Relaxed structures from a DFT study of these cases:
- a 2-atom Cu cluster on α-cristobalite SiO2(101) with 4.9 single silanols per nm²
- a single Cu adatom on α-cristobalite SiO2(101) with 4.9 single silanols per nm²
- a 3-atom Cu cluster on α-cristobalite SiO2(101) with 4.9 single silanols per nm²
- a 4-atom Cu cluster on α-cristobalite SiO2(101) with 4.9 single silanols per nm²
- a 5-atom Cu cluster on α-cristobalite SiO2(101) with 4.9 single silanols per nm²
- a 6-atom Cu cluster on α-cristobalite SiO2(101) with 4.9 single silanols per nm²

They can include metastable forms and reference structures, such as a clean host or a free molecule. Learned potentials proposed many of the starting structures, and made any amorphous part.

A slab (Cu3H16O64Si32, net moment 1 μB), relaxed in r2SCAN+rVV10 with the first 40 atoms held:
115
Lattice="12.8567 0 0 -2.0524 12.6918 0 0 0 26.8" pbc="T T F"
H 7.08 2.814 2
H 3.353 5.987 2
H -0.375 9.16 2
H 8.755 12.333 2
H 1.73 0.184 2.474
H 10.859 3.357 2.474
H 7.132 6.53 2.474
H 3.405 9.703 2.474
O 5.86 1.102 3.332
O 2.133 4.275 3.332
O 11.262 7.448 3.332
O 7.535 10.621 3.332
Si 6.589 2.542 3.355
Si 2.862 5.715 3.355
Si -0.866 8.888 3.355
Si 8.264 12.061 3.355
Si 2.254 0.294 3.843
O 9.267 0.518 3.774
Si 11.383 3.467 3.843
O 5.539 3.691 3.774
Si 7.656 6.64 3.843
O 1.812 6.864 3.774
Si 3.929 9.813 3.843
O 10.941 10.037 3.774
O 0 2.816 3.898
O 9.129 5.989 3.898
O 5.402 9.162 3.898
O 1.675 12.335 3.898
Si 5.232 0.017 4.345
O 2.383 1.84 4.29
Si 1.505 3.19 4.345
O 11.512 5.013 4.29
Si 10.634 6.363 4.345
O 7.785 8.186 4.29
Si 6.907 9.536 4.345
O 4.058 11.359 4.29
O 7.806 2.578 4.414
O 4.078 5.75 4.414
O 0.351 8.923 4.414
O 9.48 12.096 4.414
Si 9.101 1.72 4.85
O 10.411 2.667 4.867
Si 5.38 4.894 4.851
O 6.681 5.851 4.863
Si 1.646 8.061 4.851
O 2.951 9.018 4.867
Si 10.782 11.239 4.852
O -0.772 12.195 4.866
O 5.231 0.674 5.817
O 1.538 3.784 5.846
O 10.711 7.018 5.812
O 6.902 10.163 5.841
O 8.86 1.161 6.347
O 1.424 7.457 6.331
O 5.213 4.331 6.354
O 10.611 10.664 6.353
O 9.351 5.246 7.167
Si 10.076 6.689 7.248
Si 4.621 0.419 7.285
Si 0.939 3.535 7.323
O 5.497 8.497 7.312
Si 6.313 9.888 7.319
O 1.856 11.657 7.29
O 0.178 2.111 7.369
O 8.992 7.833 7.599
O 3.594 1.594 7.683
O -0.094 4.732 7.654
Si 9.453 1.324 7.846
Si 1.975 7.625 7.845
O 5.327 11.094 7.762
O 10.903 0.635 7.914
Si 5.752 4.537 7.869
Si -1.73 10.825 7.88
O 3.437 6.963 7.983
O 7.233 3.92 8.052
O -0.244 10.222 8.079
O 2.128 9.193 8.209
O 5.842 0.47 8.341
O 9.608 2.874 8.278
Si 8.781 4.259 8.326
O 5.854 6.092 8.288
O -1.656 12.363 8.35
Si 12.394 1.042 8.405
O 2.119 3.594 8.427
O 11.223 6.74 8.381
Si 4.932 7.422 8.394
O 7.528 9.828 8.387
Si 1.305 10.57 8.354
Si 8.856 8.981 8.725
Si 3.449 2.758 8.812
O 4.744 3.728 8.835
Si -0.323 5.875 8.777
O 0.949 6.872 8.845
O 10.13 9.955 8.807
Si 5.09 12.327 8.777
O 8.436 0.578 8.864
O 8.967 5.013 9.766
O 1.615 11.204 9.829
O 12.414 1.731 9.871
O 4.887 8.034 9.884
H 9.85 4.95 10.158
O -0.693 5.197 10.208
H 8.646 7.233 10.172
O 8.73 8.2 10.179
O 3.253 2.119 10.285
H 5.608 8.536 10.3
O 4.752 11.802 10.311
H -0.272 4.359 10.43
H 3.842 11.493 10.448
H 0.952 11.141 10.519
H 12.04 1.185 10.591
H 3.981 2.205 10.903
Cu 6.29 11.068 11.315
Cu 7.917 9.547 11.437
Cu 8.478 11.804 11.645

A slab (Cu3H16O64Si32, net moment 1 μB), relaxed in r2SCAN+rVV10 with the first 40 atoms held:
115
Lattice="12.8567 0 0 -2.0524 12.6918 0 0 0 26.8" pbc="T T F"
H 7.08 2.814 2
H 3.353 5.987 2
H -0.375 9.16 2
H 8.755 12.333 2
H 1.73 0.184 2.474
H 10.859 3.357 2.474
H 7.132 6.53 2.474
H 3.405 9.703 2.474
O 5.86 1.102 3.332
O 2.133 4.275 3.332
O 11.262 7.448 3.332
O 7.535 10.621 3.332
Si 6.589 2.542 3.355
Si 2.862 5.715 3.355
Si -0.866 8.888 3.355
Si 8.264 12.061 3.355
Si 2.254 0.294 3.843
O 9.267 0.518 3.774
Si 11.383 3.467 3.843
O 5.539 3.691 3.774
Si 7.656 6.64 3.843
O 1.812 6.864 3.774
Si 3.929 9.813 3.843
O 10.941 10.037 3.774
O 0 2.816 3.898
O 9.129 5.989 3.898
O 5.402 9.162 3.898
O 1.675 12.335 3.898
Si 5.232 0.017 4.345
O 2.383 1.84 4.29
Si 1.505 3.19 4.345
O 11.512 5.013 4.29
Si 10.634 6.363 4.345
O 7.785 8.186 4.29
Si 6.907 9.536 4.345
O 4.058 11.359 4.29
O 7.806 2.578 4.414
O 4.078 5.75 4.414
O 0.351 8.923 4.414
O 9.48 12.096 4.414
Si 5.373 4.889 4.849
Si 1.656 8.072 4.832
Si 9.106 1.718 4.854
O 10.406 2.678 4.865
O 6.679 5.844 4.868
O 2.957 9.025 4.865
Si 10.779 11.237 4.856
O -0.774 12.191 4.864
O 5.278 0.657 5.823
O 1.507 3.84 5.827
O 6.906 10.16 5.833
O 10.668 6.958 5.852
O 5.142 4.297 6.334
O 1.48 7.47 6.31
O 8.931 1.14 6.351
O 10.579 10.659 6.351
O 0.153 2.113 7.245
Si 4.637 0.415 7.28
Si 0.896 3.548 7.29
O 9.178 5.336 7.288
Si 10.009 6.723 7.306
Si 6.316 9.953 7.318
O 1.781 11.706 7.264
O 5.581 8.507 7.389
O 3.617 1.622 7.605
O 9.031 7.957 7.647
O -0.16 4.707 7.708
O 5.278 11.133 7.67
Si 2.003 7.715 7.815
Si 9.443 1.333 7.878
Si 5.676 4.453 7.852
Si -1.725 10.829 7.869
O 7.137 3.782 7.995
O 3.458 7.035 8.019
O -0.254 10.185 8.01
O 10.92 0.72 8.084
O 5.845 6.019 8.234
O 2.16 9.272 8.181
O 9.55 2.901 8.271
Si 8.647 4.236 8.346
Si 1.271 10.616 8.349
O -1.605 12.39 8.271
O 5.802 0.434 8.397
Si 12.465 1.073 8.373
O 2.074 3.599 8.392
Si 4.99 7.374 8.367
O 7.53 10.005 8.38
O 11.151 6.664 8.46
O 0.898 6.981 8.724
O 8.409 0.568 8.848
Si 3.376 2.72 8.771
Si -0.305 5.922 8.761
Si 8.809 9.104 8.775
Si 5.072 12.28 8.81
O 4.656 3.709 8.859
O 10.12 10.044 8.858
O -0.218 1.758 9.84
O 8.775 4.942 9.811
O 1.484 11.294 9.808
O 5.06 7.899 9.936
H 0.674 1.742 10.211
O 3.018 1.989 10.177
O 8.405 8.424 10.196
O -0.213 5.404 10.325
H 5.923 8.156 10.295
O 4.912 11.647 10.286
H 3.416 1.129 10.354
H -0.486 4.503 10.534
H 8.918 7.667 10.493
H 4.063 11.252 10.515
H 8.525 4.421 10.578
H 1.409 10.67 10.583
Cu 3.411 7.522 11.053
Cu 1.4 6.497 11.235
Cu 1.622 8.764 11.817

A slab (Cu3H16O64Si32, net moment 1 μB), relaxed in r2SCAN+rVV10 with the first 40 atoms held:
115
Lattice="12.8567 0 0 -2.0524 12.6918 0 0 0 26.8" pbc="T T F"
H 7.08 2.814 2
H 3.353 5.987 2
H -0.375 9.16 2
H 8.755 12.333 2
H 1.73 0.184 2.474
H 10.859 3.357 2.474
H 7.132 6.53 2.474
H 3.405 9.703 2.474
O 5.86 1.102 3.332
O 2.133 4.275 3.332
O 11.262 7.448 3.332
O 7.535 10.621 3.332
Si 6.589 2.542 3.355
Si 2.862 5.715 3.355
Si -0.866 8.888 3.355
Si 8.264 12.061 3.355
Si 2.254 0.294 3.843
O 9.267 0.518 3.774
Si 11.383 3.467 3.843
O 5.539 3.691 3.774
Si 7.656 6.64 3.843
O 1.812 6.864 3.774
Si 3.929 9.813 3.843
O 10.941 10.037 3.774
O 0 2.816 3.898
O 9.129 5.989 3.898
O 5.402 9.162 3.898
O 1.675 12.335 3.898
Si 5.232 0.017 4.345
O 2.383 1.84 4.29
Si 1.505 3.19 4.345
O 11.512 5.013 4.29
Si 10.634 6.363 4.345
O 7.785 8.186 4.29
Si 6.907 9.536 4.345
O 4.058 11.359 4.29
O 7.806 2.578 4.414
O 4.078 5.75 4.414
O 0.351 8.923 4.414
O 9.48 12.096 4.414
Si 9.108 1.723 4.838
Si 10.775 11.235 4.844
O 10.412 2.675 4.866
Si 5.377 4.891 4.855
O 6.681 5.845 4.866
Si 1.652 8.066 4.853
O 2.952 9.024 4.866
O -0.777 12.191 4.867
O 5.277 0.62 5.85
O 1.516 3.805 5.839
O 10.642 7.009 5.826
O 6.932 10.194 5.817
O 8.921 1.125 6.319
O 10.55 10.619 6.315
O 5.175 4.312 6.351
O 1.482 7.495 6.355
O 5.581 8.47 7.244
Si 4.635 0.379 7.309
Si 0.931 3.609 7.326
O 9.28 5.338 7.303
Si 10.028 6.77 7.301
Si 6.33 9.903 7.281
O 1.758 11.681 7.288
O 0.175 2.18 7.417
O 3.651 1.607 7.661
O -0.084 4.807 7.677
O 8.998 7.951 7.68
O 5.269 11.073 7.659
Si 9.469 1.354 7.821
Si 11.107 10.793 7.82
Si 5.743 4.486 7.862
Si 2.019 7.694 7.872
O 10.928 0.674 7.987
O 7.21 3.833 7.99
O -0.288 10.118 7.954
O 3.492 7.073 8.067
O 9.631 2.907 8.196
O -1.565 12.367 8.16
O 5.87 6.045 8.259
O 2.129 9.258 8.275
Si 1.209 10.584 8.337
Si 12.457 1.002 8.352
O 2.142 3.655 8.396
Si 8.729 4.244 8.366
O 11.232 6.804 8.381
Si 5.039 7.424 8.364
O 7.506 9.968 8.376
O 5.781 0.319 8.462
Si 5.127 12.255 8.746
O 8.384 0.623 8.767
Si 3.43 2.757 8.782
Si -0.31 5.97 8.789
Si 8.805 9.096 8.819
O 10.098 10.075 8.841
O 4.734 3.706 8.862
O 0.992 6.928 8.857
O 5.202 8.102 9.836
O 1.302 11.292 9.803
O 8.757 4.801 9.878
O 12.535 1.442 9.951
O 3.031 2.084 10.211
O -0.646 5.347 10.249
H 6.076 8.036 10.244
O 8.535 8.374 10.235
H 0.57 1.581 10.307
H 9.589 5.059 10.286
O 5.199 11.626 10.276
H 4.835 10.74 10.407
H 3.553 1.331 10.507
H 0.944 10.811 10.554
H 0.064 4.99 10.786
Cu 11.175 0.267 10.993
H 8.683 8.944 11.035
Cu 7.097 11.957 11.06
Cu 8.871 10.901 12.092

A slab (Cu3H16O64Si32, net moment 1 μB), relaxed in r2SCAN+rVV10 with the first 40 atoms held:
115
Lattice="12.8567 0 0 -2.0524 12.6918 0 0 0 26.8" pbc="T T F"
H 7.08 2.814 2
H 3.353 5.987 2
H -0.375 9.16 2
H 8.755 12.333 2
H 1.73 0.184 2.474
H 10.859 3.357 2.474
H 7.132 6.53 2.474
H 3.405 9.703 2.474
O 5.86 1.102 3.332
O 2.133 4.275 3.332
O 11.262 7.448 3.332
O 7.535 10.621 3.332
Si 6.589 2.542 3.355
Si 2.862 5.715 3.355
Si -0.866 8.888 3.355
Si 8.264 12.061 3.355
Si 2.254 0.294 3.843
O 9.267 0.518 3.774
Si 11.383 3.467 3.843
O 5.539 3.691 3.774
Si 7.656 6.64 3.843
O 1.812 6.864 3.774
Si 3.929 9.813 3.843
O 10.941 10.037 3.774
O 0 2.816 3.898
O 9.129 5.989 3.898
O 5.402 9.162 3.898
O 1.675 12.335 3.898
Si 5.232 0.017 4.345
O 2.383 1.84 4.29
Si 1.505 3.19 4.345
O 11.512 5.013 4.29
Si 10.634 6.363 4.345
O 7.785 8.186 4.29
Si 6.907 9.536 4.345
O 4.058 11.359 4.29
O 7.806 2.578 4.414
O 4.078 5.75 4.414
O 0.351 8.923 4.414
O 9.48 12.096 4.414
Si 9.101 1.717 4.852
O 10.408 2.669 4.866
Si 5.38 4.893 4.851
O 6.68 5.851 4.863
Si 1.651 8.064 4.853
O 2.951 9.023 4.866
Si 10.78 11.239 4.854
O -0.772 12.192 4.865
O 5.251 0.657 5.821
O 1.534 3.811 5.836
O 10.649 7.003 5.827
O 6.929 10.188 5.82
O 8.863 1.139 6.341
O 5.204 4.319 6.349
O 1.464 7.493 6.354
O 10.599 10.672 6.358
O 5.439 8.547 7.222
Si 4.581 0.471 7.269
O 0.025 2.209 7.269
Si 0.861 3.595 7.285
O 9.216 5.338 7.262
Si 9.987 6.762 7.277
Si 6.242 9.953 7.255
O 1.722 11.75 7.293
O 3.591 1.704 7.564
O -0.128 4.837 7.59
O 8.966 7.97 7.613
O 5.229 11.166 7.585
Si 9.373 1.33 7.867
Si 5.68 4.561 7.879
Si 1.938 7.71 7.888
Si 11.044 10.898 7.9
O 10.84 0.686 8.03
O 7.141 3.932 8.145
O 3.408 7.107 8.146
O 9.511 2.894 8.246
O 5.811 6.134 8.22
O 2.054 9.291 8.233
O -0.337 10.285 8.166
O -1.684 12.465 8.268
O 5.749 0.479 8.383
Si 12.356 1.137 8.369
O 2.006 3.599 8.432
Si 8.696 4.282 8.387
O 11.152 6.796 8.402
Si 4.958 7.495 8.365
O 7.396 9.955 8.389
Si 1.211 10.651 8.359
Si 8.722 9.102 8.749
Si 4.995 12.28 8.739
O 8.34 0.555 8.847
Si 3.369 2.782 8.757
O 4.6 3.83 8.829
Si -0.379 5.937 8.754
O 0.881 6.953 8.848
O 9.989 10.105 8.831
O 12.511 1.862 9.811
O 5.189 8.171 9.829
O 8.929 4.934 9.86
O 1.445 11.278 9.88
O 3.267 1.908 10.113
H 2.37 11.437 10.143
O 4.579 11.548 10.137
H 9.832 4.886 10.203
O -0.714 5.198 10.163
H 6.089 8.115 10.178
O 8.365 8.408 10.177
H -0.312 4.336 10.328
H 4.987 10.7 10.345
H 8.848 7.617 10.435
H -0.038 1.309 10.561
H 2.807 2.189 10.919
Cu 0.074 12.264 10.915
Cu 10.844 11.853 11.743
Cu 1.296 0.962 12.539

A slab (Cu3H16O64Si32, net moment 1 μB), relaxed in r2SCAN+rVV10 with the first 40 atoms held:
115
Lattice="12.8567 0 0 -2.0524 12.6918 0 0 0 26.8" pbc="T T F"
H 7.08 2.814 2
H 3.353 5.987 2
H -0.375 9.16 2
H 8.755 12.333 2
H 1.73 0.184 2.474
H 10.859 3.357 2.474
H 7.132 6.53 2.474
H 3.405 9.703 2.474
O 5.86 1.102 3.332
O 2.133 4.275 3.332
O 11.262 7.448 3.332
O 7.535 10.621 3.332
Si 6.589 2.542 3.355
Si 2.862 5.715 3.355
Si -0.866 8.888 3.355
Si 8.264 12.061 3.355
Si 2.254 0.294 3.843
O 9.267 0.518 3.774
Si 11.383 3.467 3.843
O 5.539 3.691 3.774
Si 7.656 6.64 3.843
O 1.812 6.864 3.774
Si 3.929 9.813 3.843
O 10.941 10.037 3.774
O 0 2.816 3.898
O 9.129 5.989 3.898
O 5.402 9.162 3.898
O 1.675 12.335 3.898
Si 5.232 0.017 4.345
O 2.383 1.84 4.29
Si 1.505 3.19 4.345
O 11.512 5.013 4.29
Si 10.634 6.363 4.345
O 7.785 8.186 4.29
Si 6.907 9.536 4.345
O 4.058 11.359 4.29
O 7.806 2.578 4.414
O 4.078 5.75 4.414
O 0.351 8.923 4.414
O 9.48 12.096 4.414
Si 9.106 1.718 4.851
O 10.407 2.677 4.866
Si 5.375 4.891 4.852
O 6.681 5.843 4.867
Si 1.652 8.066 4.851
O 2.954 9.022 4.866
Si 10.775 11.238 4.851
O -0.773 12.187 4.866
O 5.271 0.621 5.841
O 1.541 3.84 5.823
O 10.645 6.995 5.831
O 6.935 10.185 5.821
O 8.926 1.14 6.347
O 5.161 4.308 6.343
O 10.538 10.672 6.344
O 1.472 7.493 6.352
O 0.198 2.076 7.208
O 5.592 8.457 7.248
Si 4.673 0.364 7.315
Si 0.929 3.515 7.274
O 9.265 5.319 7.302
Si 10.036 6.741 7.302
Si 6.321 9.904 7.283
O 1.838 11.641 7.334
O 3.645 1.563 7.656
O -0.145 4.66 7.678
O 9.034 7.931 7.701
O 5.272 11.072 7.662
Si 9.455 1.322 7.867
Si 5.705 4.475 7.859
Si 2.014 7.666 7.869
O -0.285 10.152 7.93
Si -1.749 10.824 7.851
O 10.938 0.71 8.046
O 7.172 3.813 8.001
O 3.493 7.058 8.044
Si 12.479 1.063 8.344
O 9.567 2.882 8.279
O 5.861 6.03 8.265
O 2.086 9.21 8.325
O -1.592 12.376 8.284
O 5.848 0.39 8.422
O 2.099 3.562 8.386
Si 8.69 4.236 8.356
O 11.263 6.742 8.363
Si 5.033 7.416 8.362
O 7.503 9.943 8.38
Si 1.213 10.571 8.372
Si -0.287 5.877 8.722
O 8.439 0.534 8.835
Si 3.413 2.704 8.779
O 1.008 6.816 8.814
Si 8.805 9.094 8.814
Si 5.12 12.221 8.805
O 4.687 3.699 8.851
O 10.105 10.058 8.858
O -0.219 1.793 9.797
O 8.86 4.946 9.809
O 5.171 8.082 9.838
O 1.272 11.266 9.842
H 0.665 1.765 10.186
O 3.054 2.022 10.211
O -0.524 5.234 10.238
H 6.059 8.141 10.213
H 12.149 4.286 10.293
O 8.429 8.484 10.264
O 5 11.578 10.281
H 3.479 1.183 10.419
H 4.602 10.707 10.363
H 8.537 4.507 10.598
H 0.845 10.762 10.554
H 9.126 8.061 10.8
Cu 11.432 6.552 11.384
Cu -1.088 8.858 11.49
Cu 10.274 7.741 12.888

A slab (Cu3H16O64Si32, net moment 1 μB), relaxed in r2SCAN+rVV10 with the first 40 atoms held:
115
Lattice="12.8567 0 0 -2.0524 12.6918 0 0 0 26.8" pbc="T T F"
H 7.08 2.814 2
H 3.353 5.987 2
H -0.375 9.16 2
H 8.755 12.333 2
H 1.73 0.184 2.474
H 10.859 3.357 2.474
H 7.132 6.53 2.474
H 3.405 9.703 2.474
O 5.86 1.102 3.332
O 2.133 4.275 3.332
O 11.262 7.448 3.332
O 7.535 10.621 3.332
Si 6.589 2.542 3.355
Si 2.862 5.715 3.355
Si -0.866 8.888 3.355
Si 8.264 12.061 3.355
Si 2.254 0.294 3.843
O 9.267 0.518 3.774
Si 11.383 3.467 3.843
O 5.539 3.691 3.774
Si 7.656 6.64 3.843
O 1.812 6.864 3.774
Si 3.929 9.813 3.843
O 10.941 10.037 3.774
O 0 2.816 3.898
O 9.129 5.989 3.898
O 5.402 9.162 3.898
O 1.675 12.335 3.898
Si 5.232 0.017 4.345
O 2.383 1.84 4.29
Si 1.505 3.19 4.345
O 11.512 5.013 4.29
Si 10.634 6.363 4.345
O 7.785 8.186 4.29
Si 6.907 9.536 4.345
O 4.058 11.359 4.29
O 7.806 2.578 4.414
O 4.078 5.75 4.414
O 0.351 8.923 4.414
O 9.48 12.096 4.414
Si 9.103 1.72 4.849
Si 5.376 4.889 4.846
Si 1.656 8.067 4.85
O 10.409 2.672 4.865
O 6.677 5.848 4.867
O 2.952 9.029 4.864
Si 10.772 11.238 4.854
O -0.772 12.183 4.867
O 5.291 0.64 5.831
O 1.518 3.807 5.841
O 10.68 6.989 5.833
O 6.91 10.185 5.822
O 8.884 1.155 6.341
O 5.172 4.273 6.324
O 1.525 7.48 6.347
O 10.509 10.688 6.351
O 9.24 5.3 7.227
Si 4.647 0.422 7.288
O 0.148 2.128 7.325
Si 0.912 3.556 7.315
Si 10.034 6.711 7.283
O 5.53 8.532 7.311
Si 6.295 9.963 7.293
O 1.718 11.748 7.269
O 3.652 1.653 7.598
O 9.006 7.909 7.629
O -0.122 4.74 7.692
O 5.272 11.143 7.669
Si 5.722 4.481 7.831
Si 9.429 1.326 7.855
Si 1.994 7.723 7.88
O -0.334 10.185 7.939
Si 11.044 10.832 7.871
O 10.893 0.664 7.979
O 7.186 3.835 8.011
O 5.869 6.057 8.145
O 3.469 7.118 8.168
O 2.075 9.308 8.205
O 9.598 2.888 8.266
Si 8.715 4.239 8.336
Si 1.167 10.632 8.286
O -1.665 12.372 8.342
O 5.777 0.378 8.433
Si 12.404 1.065 8.398
O 2.1 3.594 8.415
O 11.181 6.696 8.422
Si 5.036 7.413 8.358
O 7.498 9.963 8.367
O 8.386 0.597 8.838
Si 3.434 2.748 8.762
O 4.687 3.77 8.847
Si -0.305 5.912 8.801
O 0.926 6.955 8.801
Si 8.767 9.05 8.753
Si 5.081 12.266 8.839
O 10.07 10.002 8.86
O 8.833 4.931 9.807
O 1.253 11.227 9.831
O 12.528 1.651 9.902
O 5.347 7.916 9.904
H 1.138 12.176 9.998
O 3.268 1.88 10.128
H 12.397 2.59 10.066
H 6.28 8.073 10.149
O 8.328 8.341 10.158
O -0.442 5.219 10.264
O 5.005 11.646 10.316
H 9.575 4.667 10.359
H 8.776 7.525 10.403
H 4.343 10.966 10.56
H 3.058 2.324 10.953
H 0.043 5.681 10.979
Cu 3.827 8.493 11.044
Cu 2.084 9.896 11.106
Cu 1.778 7.702 11.833

A slab (Cu3H16O64Si32, net moment 1 μB), relaxed in r2SCAN+rVV10 with the first 40 atoms held:
115
Lattice="12.8567 0 0 -2.0524 12.6918 0 0 0 26.8" pbc="T T F"
H 7.08 2.814 2
H 3.353 5.987 2
H -0.375 9.16 2
H 8.755 12.333 2
H 1.73 0.184 2.474
H 10.859 3.357 2.474
H 7.132 6.53 2.474
H 3.405 9.703 2.474
O 5.86 1.102 3.332
O 2.133 4.275 3.332
O 11.262 7.448 3.332
O 7.535 10.621 3.332
Si 6.589 2.542 3.355
Si 2.862 5.715 3.355
Si -0.866 8.888 3.355
Si 8.264 12.061 3.355
Si 2.254 0.294 3.843
O 9.267 0.518 3.774
Si 11.383 3.467 3.843
O 5.539 3.691 3.774
Si 7.656 6.64 3.843
O 1.812 6.864 3.774
Si 3.929 9.813 3.843
O 10.941 10.037 3.774
O 0 2.816 3.898
O 9.129 5.989 3.898
O 5.402 9.162 3.898
O 1.675 12.335 3.898
Si 5.232 0.017 4.345
O 2.383 1.84 4.29
Si 1.505 3.19 4.345
O 11.512 5.013 4.29
Si 10.634 6.363 4.345
O 7.785 8.186 4.29
Si 6.907 9.536 4.345
O 4.058 11.359 4.29
O 7.806 2.578 4.414
O 4.078 5.75 4.414
O 0.351 8.923 4.414
O 9.48 12.096 4.414
Si 9.097 1.719 4.85
Si 5.379 4.894 4.845
Si 1.652 8.062 4.845
O 10.41 2.664 4.867
O 6.681 5.85 4.861
O 2.949 9.024 4.864
Si 10.783 11.237 4.861
O -0.776 12.199 4.863
O 5.21 0.663 5.826
O 1.552 3.809 5.834
O 10.66 6.982 5.838
O 6.944 10.202 5.81
O 8.823 1.167 6.343
O 5.189 4.316 6.333
O 1.477 7.431 6.323
O 10.647 10.667 6.371
O 5.463 8.555 7.201
Si 6.266 9.958 7.248
Si 4.579 0.497 7.3
O 0.035 2.224 7.282
Si 0.893 3.603 7.285
O 9.222 5.322 7.278
Si 10.008 6.738 7.293
O 1.716 11.783 7.349
O -0.119 4.834 7.572
O 9.005 7.954 7.635
O 5.253 11.169 7.58
O 3.603 1.722 7.663
Si 1.985 7.694 7.836
Si 9.349 1.331 7.862
Si 5.688 4.571 7.851
Si 11.076 10.891 7.924
O 10.818 0.677 7.951
O 7.138 3.896 8.077
O 3.451 7.091 8.112
O 2.087 9.28 8.094
O 5.874 6.145 8.166
O -0.302 10.314 8.239
Si 12.316 1.126 8.311
O 9.515 2.884 8.291
Si 5 7.489 8.338
O -1.721 12.472 8.267
O 5.781 0.486 8.377
O 2.003 3.595 8.45
Si 8.673 4.265 8.383
O 11.174 6.736 8.423
O 7.427 9.956 8.37
Si 1.268 10.631 8.384
Si -0.314 5.937 8.737
Si 5.007 12.273 8.739
Si 3.395 2.833 8.846
O 4.604 3.907 8.826
O 0.928 6.967 8.828
Si 8.742 9.097 8.757
O 10.016 10.088 8.839
O 8.355 0.541 8.863
O 12.356 1.776 9.837
O 5.222 8.155 9.805
H 12.387 2.74 9.934
O 8.841 4.932 9.858
O 1.664 11.071 9.927
O -0.485 5.115 10.143
H 2.611 11.22 10.121
O 4.582 11.521 10.126
H 6.124 8.112 10.155
O 8.336 8.406 10.172
O 3.365 2.242 10.329
H 9.603 4.669 10.379
H 5.044 10.712 10.37
H 8.829 7.634 10.463
H 2.725 1.521 10.59
H 0.07 5.374 10.883
Cu 0.609 0.658 11.104
Cu 0.308 11.963 11.053
Cu -1.498 11.444 12.412

A slab (Cu3H16O64Si32, net moment 1 μB), relaxed in r2SCAN+rVV10 with the first 40 atoms held:
115
Lattice="12.8567 0 0 -2.0524 12.6918 0 0 0 26.8" pbc="T T F"
H 7.08 2.814 2
H 3.353 5.987 2
H -0.375 9.16 2
H 8.755 12.333 2
H 1.73 0.184 2.474
H 10.859 3.357 2.474
H 7.132 6.53 2.474
H 3.405 9.703 2.474
O 5.86 1.102 3.332
O 2.133 4.275 3.332
O 11.262 7.448 3.332
O 7.535 10.621 3.332
Si 6.589 2.542 3.355
Si 2.862 5.715 3.355
Si -0.866 8.888 3.355
Si 8.264 12.061 3.355
Si 2.254 0.294 3.843
O 9.267 0.518 3.774
Si 11.383 3.467 3.843
O 5.539 3.691 3.774
Si 7.656 6.64 3.843
O 1.812 6.864 3.774
Si 3.929 9.813 3.843
O 10.941 10.037 3.774
O 0 2.816 3.898
O 9.129 5.989 3.898
O 5.402 9.162 3.898
O 1.675 12.335 3.898
Si 5.232 0.017 4.345
O 2.383 1.84 4.29
Si 1.505 3.19 4.345
O 11.512 5.013 4.29
Si 10.634 6.363 4.345
O 7.785 8.186 4.29
Si 6.907 9.536 4.345
O 4.058 11.359 4.29
O 7.806 2.578 4.414
O 4.078 5.75 4.414
O 0.351 8.923 4.414
O 9.48 12.096 4.414
Si 10.783 11.239 4.848
Si 9.105 1.718 4.851
O 10.405 2.678 4.866
Si 5.378 4.893 4.851
O 6.682 5.846 4.867
Si 1.646 8.063 4.852
O 2.953 9.015 4.866
O -0.775 12.198 4.863
O 5.255 0.658 5.826
O 1.534 3.841 5.82
O 10.625 7.011 5.824
O 6.94 10.149 5.839
O 8.92 1.133 6.346
O 1.411 7.481 6.341
O 10.613 10.656 6.34
O 5.193 4.315 6.35
O 0.057 2.184 7.213
Si 4.606 0.396 7.277
Si 0.855 3.591 7.256
O 9.205 5.383 7.304
Si 9.988 6.811 7.289
O 5.457 8.526 7.275
Si 6.283 9.92 7.295
O 1.805 11.652 7.252
O 3.568 1.586 7.625
O -0.16 4.798 7.595
O 5.283 11.153 7.608
O 8.981 8.009 7.656
Si 9.417 1.336 7.875
Si 5.656 4.519 7.888
Si 1.938 7.655 7.862
Si -1.744 10.891 7.864
O 3.405 7.002 8.004
O 10.888 0.729 8.115
O 7.135 3.9 8.129
O -0.281 10.258 8.109
O 9.537 2.916 8.222
O -1.607 12.465 8.206
Si 12.435 1.124 8.349
Si 8.681 4.267 8.339
O 5.789 6.083 8.272
O 2.085 9.214 8.256
O 5.775 0.439 8.397
O 2.013 3.588 8.387
O 11.179 6.815 8.378
Si 4.919 7.448 8.359
O 7.423 9.928 8.443
Si 1.269 10.604 8.377
Si -0.387 5.919 8.744
O 8.365 0.582 8.842
Si 3.332 2.728 8.752
O 4.608 3.722 8.823
O 0.913 6.874 8.847
Si 8.794 9.141 8.821
O 10.042 10.166 8.818
Si 5.044 12.268 8.758
O -0.209 1.798 9.817
O 5.067 8.155 9.811
O 1.486 11.264 9.848
O 8.878 4.87 9.879
O -0.807 5.196 10.145
H 0.684 1.732 10.182
O 2.977 2.05 10.188
H 9.787 5.07 10.162
H 2.381 11.205 10.206
O 4.702 11.557 10.18
O 8.77 8.509 10.297
H 3.459 1.26 10.45
H -0.396 4.352 10.359
H 5.167 10.742 10.398
H 5.316 7.583 10.566
H 7.984 8.112 10.714
Cu 7.401 5.581 10.942
Cu 5.296 5.211 11.726
Cu 6.538 7.059 12.441
